Relaxed crystal structures

La3Ga (P63/mmc), relaxed in PBE:
{"group": "P6_3/mmc", "cell": {"a": 7.219, "c": 5.358}, "sites": [["La", "6h", 0.8179, 0.6358, 0.25], ["Ga", "2c", "1/3", "2/3", 0.25]]}

La3In (P63/mmc), relaxed in PBE:
{"group": "P6_3/mmc", "cell": {"a": 7.318, "c": 5.682}, "sites": [["La", "6h", 0.8213, 0.6426, 0.25], ["In", "2c", "1/3", "2/3", 0.25]]}

Y3Al (P63/mmc), relaxed in PBE:
{"group": "P6_3/mmc", "cell": {"a": 6.869, "c": 5.329}, "sites": [["Y", "6h", 0.8251, 0.6502, 0.25], ["Al", "2c", "1/3", "2/3", 0.25]]}

La3In (P63/mmc), relaxed in LDA:
{"group": "P6_3/mmc", "cell": {"a": 7.068, "c": 5.486}, "sites": [["La", "6h", 0.8206, 0.6412, 0.25], ["In", "2c", "1/3", "2/3", 0.25]]}

WIr3 (P63/mmc), relaxed in PBE:
{"group": "P6_3/mmc", "cell": {"a": 5.543, "c": 4.427}, "sites": [["Ir", "6h", 0.8336, 0.6672, 0.25], ["W", "2c", "1/3", "2/3", 0.25]]}
